Relaxed surfaces of ZnCu11Ga4 (Cmm2)

Miller indices refer to the conventional cell with roughly a = 8.4 Å, b = 10.5 Å, c = 4.5 Å. A slab's termination, or an adsorbate's site, needn't be the most stable one. Unless it was free, the lattice is the bulk crystal's, which may come from another functional.

A (100) slab (22 Cu, 8 Ga and 2 Zn atoms), relaxed in RPBE with the first 16 atoms held:
32
Lattice="4.6144 0 0 0 10.7226 0 0 0 20.6223" pbc="T T F"
Ga 1.514 0 5.633
Ga 1.531 5.361 5.69
Cu 3.839 1.341 5.858
Cu 1.529 2.685 5.862
Cu 3.844 4.034 5.859
Cu 3.844 6.689 5.859
Cu 1.529 8.038 5.862
Cu 3.839 9.381 5.858
Zn 3.133 0 8.003
Cu 0.783 1.348 8.003
Ga 3.082 2.738 8.003
Cu 0.748 4.022 8.003
Cu 3.074 5.361 8.003
Cu 0.748 6.701 8.003
Ga 3.082 7.985 8.003
Cu 0.783 9.374 8.003
Ga 1.489 0 10.21
Cu 3.833 1.378 10.155
Cu 1.525 2.696 10.158
Cu 3.828 4.014 10.18
Ga 1.507 5.361 10.157
Cu 3.828 6.709 10.18
Cu 1.525 8.026 10.158
Cu 3.833 9.344 10.155
Cu 3.068 0 12.292
Cu 0.743 1.354 12.305
Cu 0.769 4.015 12.316
Cu 0.769 6.708 12.316
Cu 0.743 9.369 12.305
Ga 3.056 2.615 12.468
Ga 3.056 8.108 12.468
Zn 3.092 5.361 12.555

A (100) slab with H added as an adsorbate (44 Cu, 16 Ga, 1 H and 4 Zn atoms), relaxed in RPBE with the first 32 atoms held:
65
Lattice="9.2288 0 0 0 10.7226 0 0 0 20.6223" pbc="T T F"
Zn 3.091 5.361 5.603
Zn 7.706 5.361 5.603
Ga 3.058 2.615 5.669
Ga 7.673 2.615 5.669
Ga 3.058 8.108 5.669
Ga 7.673 8.108 5.669
Cu 3.062 0 5.837
Cu 7.676 0 5.837
Cu 0.742 1.351 5.826
Cu 5.357 1.351 5.826
Cu 0.772 4.014 5.83
Cu 5.386 4.014 5.83
Cu 0.772 6.708 5.83
Cu 5.386 6.708 5.83
Cu 0.742 9.372 5.826
Cu 5.357 9.372 5.826
Ga 1.484 0 7.937
Ga 6.099 0 7.937
Cu 3.836 1.354 7.976
Cu 8.45 1.354 7.976
Cu 1.521 2.681 7.97
Cu 6.135 2.681 7.97
Cu 3.836 4.007 7.964
Cu 8.45 4.007 7.964
Ga 1.484 5.361 8.003
Ga 6.099 5.361 8.003
Cu 3.836 6.716 7.964
Cu 8.45 6.716 7.964
Cu 1.521 8.042 7.97
Cu 6.135 8.042 7.97
Cu 3.836 9.368 7.976
Cu 8.45 9.368 7.976
Cu 0.761 1.334 10.108
Cu 5.377 1.336 10.11
Ga 3.058 2.736 10.138
Ga 7.671 2.737 10.124
Cu 0.748 4.032 10.126
Cu 5.362 4.033 10.131
Cu 3.075 5.38 10.145
Cu 7.689 5.369 10.103
Ga 3.072 7.985 10.082
Ga 7.677 7.98 10.13
Cu 0.785 9.375 10.15
Cu 5.357 9.382 10.14
Cu 0.773 6.702 10.17
Cu 5.351 6.692 10.161
Zn 3.092 10.709 10.184
Zn 7.703 10.71 10.152
Cu 3.822 1.34 12.289
Cu 8.419 1.348 12.269
Cu 1.501 2.682 12.267
Cu 6.113 2.683 12.263
Cu 3.829 4.042 12.277
Cu 8.427 4.031 12.255
Cu 3.854 6.708 12.334
Cu 8.484 6.692 12.274
Cu 1.553 8.045 12.348
Cu 6.191 8.048 12.267
Cu 8.485 9.378 12.286
Ga 1.516 5.319 12.415
Ga 6.145 5.372 12.429
Cu 3.855 9.379 12.356
Ga 1.482 0.053 12.499
Ga 6.119 10.721 12.513
H 3.108 8.035 13.191

A (100) slab with H added as an adsorbate (44 Cu, 16 Ga, 1 H and 4 Zn atoms), relaxed in RPBE with the first 32 atoms held:
65
Lattice="9.2288 0 0 0 10.7226 0 0 0 20.6223" pbc="T T F"
Zn 3.091 5.361 5.603
Zn 7.706 5.361 5.603
Ga 3.058 2.615 5.669
Ga 7.673 2.615 5.669
Ga 3.058 8.108 5.669
Ga 7.673 8.108 5.669
Cu 3.062 0 5.837
Cu 7.676 0 5.837
Cu 0.742 1.351 5.826
Cu 5.357 1.351 5.826
Cu 0.772 4.014 5.83
Cu 5.386 4.014 5.83
Cu 0.772 6.708 5.83
Cu 5.386 6.708 5.83
Cu 0.742 9.372 5.826
Cu 5.357 9.372 5.826
Ga 1.484 0 7.937
Ga 6.099 0 7.937
Cu 3.836 1.354 7.976
Cu 8.45 1.354 7.976
Cu 1.521 2.681 7.97
Cu 6.135 2.681 7.97
Cu 3.836 4.007 7.964
Cu 8.45 4.007 7.964
Ga 1.484 5.361 8.003
Ga 6.099 5.361 8.003
Cu 3.836 6.716 7.964
Cu 8.45 6.716 7.964
Cu 1.521 8.042 7.97
Cu 6.135 8.042 7.97
Cu 3.836 9.368 7.976
Cu 8.45 9.368 7.976
Cu 0.758 1.333 10.121
Cu 5.357 1.341 10.117
Ga 7.678 2.738 10.132
Cu 0.745 4.041 10.142
Cu 5.345 4.028 10.138
Cu 7.695 5.333 10.149
Cu 3.077 5.369 10.091
Cu 0.751 6.695 10.123
Cu 5.381 6.683 10.136
Ga 3.076 7.986 10.129
Ga 7.679 7.987 10.139
Cu 0.763 9.383 10.103
Cu 5.397 9.398 10.115
Zn 3.09 10.718 10.138
Zn 7.711 0.025 10.187
Ga 3.015 2.741 10.177
Cu 3.794 1.343 12.283
Cu 6.081 2.676 12.256
Cu 3.806 4.034 12.277
Cu 3.863 6.69 12.264
Cu 8.467 6.684 12.27
Cu 1.534 8.039 12.261
Cu 6.151 8.043 12.263
Cu 3.857 9.377 12.271
Cu 8.464 9.379 12.282
Cu 8.432 1.333 12.371
Cu 1.479 2.678 12.369
Cu 8.436 4.031 12.35
Ga 1.551 5.397 12.406
Ga 6.144 5.358 12.439
Ga 6.107 0 12.519
Ga 1.519 10.677 12.486
H 9.133 2.688 13.209

A (100) slab with H added as an adsorbate (44 Cu, 16 Ga, 1 H and 4 Zn atoms), relaxed in RPBE with the first 32 atoms held:
65
Lattice="9.2288 0 0 0 10.7226 0 0 0 20.6223" pbc="T T F"
Ga 1.514 0 5.633
Ga 6.128 0 5.633
Ga 1.531 5.361 5.69
Ga 6.145 5.361 5.69
Cu 3.839 1.341 5.858
Cu 8.454 1.341 5.858
Cu 1.529 2.685 5.862
Cu 6.143 2.685 5.862
Cu 3.844 4.034 5.859
Cu 8.458 4.034 5.859
Cu 3.844 6.689 5.859
Cu 8.458 6.689 5.859
Cu 1.529 8.038 5.862
Cu 6.143 8.038 5.862
Cu 3.839 9.381 5.858
Cu 8.454 9.381 5.858
Zn 3.133 0 8.003
Zn 7.748 0 8.003
Cu 0.783 1.348 8.003
Cu 5.398 1.348 8.003
Ga 3.082 2.738 8.003
Ga 7.696 2.738 8.003
Cu 0.748 4.022 8.003
Cu 5.362 4.022 8.003
Cu 3.074 5.361 8.003
Cu 7.688 5.361 8.003
Cu 0.748 6.701 8.003
Cu 5.362 6.701 8.003
Ga 3.082 7.985 8.003
Ga 7.696 7.985 8.003
Cu 0.783 9.374 8.003
Cu 5.398 9.374 8.003
Cu 3.868 1.368 10.149
Cu 6.145 2.707 10.145
Ga 6.127 5.361 10.144
Cu 6.145 8.016 10.145
Cu 3.868 9.355 10.149
Ga 1.497 0 10.196
Ga 6.17 0 10.241
Cu 8.458 1.374 10.153
Cu 1.525 2.659 10.197
Cu 3.825 4.009 10.171
Cu 8.457 4.022 10.159
Ga 1.527 5.361 10.154
Cu 3.825 6.713 10.171
Cu 8.457 6.7 10.159
Cu 1.525 8.064 10.197
Cu 8.458 9.348 10.153
Cu 3.126 0 12.266
Cu 5.398 1.354 12.308
Cu 0.761 4.01 12.311
Cu 5.364 4.015 12.311
Cu 0.761 6.712 12.311
Cu 5.364 6.708 12.311
Cu 5.398 9.369 12.308
Cu 7.726 0 12.399
Cu 0.764 1.355 12.388
Ga 7.662 2.656 12.425
Ga 7.662 8.066 12.425
Cu 0.764 9.367 12.388
Ga 3.077 2.619 12.47
Zn 3.081 5.361 12.545
Ga 3.077 8.103 12.47
Zn 7.694 5.361 12.553
H 0.073 0 13.233

A (100) slab with CH3 added as an adsorbate (1 C, 44 Cu, 16 Ga, 3 H and 4 Zn atoms), relaxed in RPBE with the first 32 atoms held:
68
Lattice="9.2288 0 0 0 10.7226 0 0 0 20.6223" pbc="T T F"
Ga 1.514 0 5.633
Ga 6.128 0 5.633
Ga 1.531 5.361 5.69
Ga 6.145 5.361 5.69
Cu 3.839 1.341 5.858
Cu 8.454 1.341 5.858
Cu 1.529 2.685 5.862
Cu 6.143 2.685 5.862
Cu 3.844 4.034 5.859
Cu 8.458 4.034 5.859
Cu 3.844 6.689 5.859
Cu 8.458 6.689 5.859
Cu 1.529 8.038 5.862
Cu 6.143 8.038 5.862
Cu 3.839 9.381 5.858
Cu 8.454 9.381 5.858
Zn 3.133 0 8.003
Zn 7.748 0 8.003
Cu 0.783 1.348 8.003
Cu 5.398 1.348 8.003
Ga 3.082 2.738 8.003
Ga 7.696 2.738 8.003
Cu 0.748 4.022 8.003
Cu 5.362 4.022 8.003
Cu 3.074 5.361 8.003
Cu 7.688 5.361 8.003
Cu 0.748 6.701 8.003
Cu 5.362 6.701 8.003
Ga 3.082 7.985 8.003
Ga 7.696 7.985 8.003
Cu 0.783 9.374 8.003
Cu 5.398 9.374 8.003
Cu 8.438 1.376 10.134
Cu 6.151 2.7 10.135
Ga 1.512 5.378 10.113
Ga 6.155 5.383 10.121
Cu 3.862 9.333 10.124
Cu 3.839 1.391 10.212
Cu 1.53 2.693 10.189
Cu 8.44 4.02 10.159
Cu 3.858 6.709 10.155
Cu 8.464 6.712 10.182
Cu 1.543 8.028 10.157
Cu 6.167 8.028 10.152
Cu 8.467 9.341 10.153
Ga 1.492 10.707 10.17
Ga 6.131 10.701 10.172
Cu 3.834 4.01 10.258
Cu 0.737 1.333 12.245
Cu 5.435 1.338 12.236
Cu 3.068 10.684 12.216
Cu 0.764 4.044 12.252
Cu 5.477 4.048 12.255
Cu 0.771 6.726 12.318
Cu 5.403 6.723 12.302
Cu 0.75 9.37 12.303
Cu 5.37 9.369 12.287
Cu 7.696 10.715 12.285
Zn 3.096 5.413 12.445
Ga 7.716 2.63 12.473
Ga 3.066 8.112 12.457
Ga 7.681 8.113 12.481
Ga 3.069 2.594 12.646
Zn 7.729 5.385 12.562
C 3.234 2.603 14.709
H 4.128 3.155 15.02
H 3.294 1.565 15.055
H 2.333 3.082 15.113

A (100) slab with CH3 added as an adsorbate (1 C, 44 Cu, 16 Ga, 3 H and 4 Zn atoms), relaxed in RPBE with the first 32 atoms held:
68
Lattice="9.2288 0 0 0 10.7226 0 0 0 20.6223" pbc="T T F"
Zn 3.091 5.361 5.603
Zn 7.706 5.361 5.603
Ga 3.058 2.615 5.669
Ga 7.673 2.615 5.669
Ga 3.058 8.108 5.669
Ga 7.673 8.108 5.669
Cu 3.062 0 5.837
Cu 7.676 0 5.837
Cu 0.742 1.351 5.826
Cu 5.357 1.351 5.826
Cu 0.772 4.014 5.83
Cu 5.386 4.014 5.83
Cu 0.772 6.708 5.83
Cu 5.386 6.708 5.83
Cu 0.742 9.372 5.826
Cu 5.357 9.372 5.826
Ga 1.484 0 7.937
Ga 6.099 0 7.937
Cu 3.836 1.354 7.976
Cu 8.45 1.354 7.976
Cu 1.521 2.681 7.97
Cu 6.135 2.681 7.97
Cu 3.836 4.007 7.964
Cu 8.45 4.007 7.964
Ga 1.484 5.361 8.003
Ga 6.099 5.361 8.003
Cu 3.836 6.716 7.964
Cu 8.45 6.716 7.964
Cu 1.521 8.042 7.97
Cu 6.135 8.042 7.97
Cu 3.836 9.368 7.976
Cu 8.45 9.368 7.976
Cu 0.758 1.336 10.1
Cu 5.377 1.339 10.108
Ga 3.056 2.736 10.13
Ga 7.665 2.737 10.121
Cu 0.741 4.028 10.114
Cu 5.36 4.032 10.13
Cu 7.687 5.367 10.097
Ga 3.073 7.985 10.099
Ga 7.677 7.978 10.112
Zn 7.703 10.71 10.143
Cu 3.075 5.381 10.157
Cu 0.773 6.705 10.175
Cu 5.343 6.687 10.173
Cu 0.787 9.37 10.159
Cu 5.352 9.385 10.151
Zn 3.095 10.707 10.19
Cu 6.216 8.047 12.24
Cu 3.818 1.341 12.287
Cu 8.408 1.358 12.265
Cu 1.5 2.683 12.262
Cu 6.103 2.684 12.27
Cu 3.826 4.04 12.273
Cu 8.417 4.021 12.252
Cu 3.838 6.741 12.349
Cu 8.481 6.687 12.268
Cu 1.569 8.045 12.35
Cu 8.483 9.383 12.282
Ga 1.494 5.295 12.377
Ga 6.149 5.364 12.414
Cu 3.843 9.342 12.363
Ga 6.118 0.005 12.489
Ga 1.462 0.078 12.459
C 3.123 8.022 14.067
H 3.62 7.135 14.5
H 2.096 8.025 14.477
H 3.629 8.9 14.506
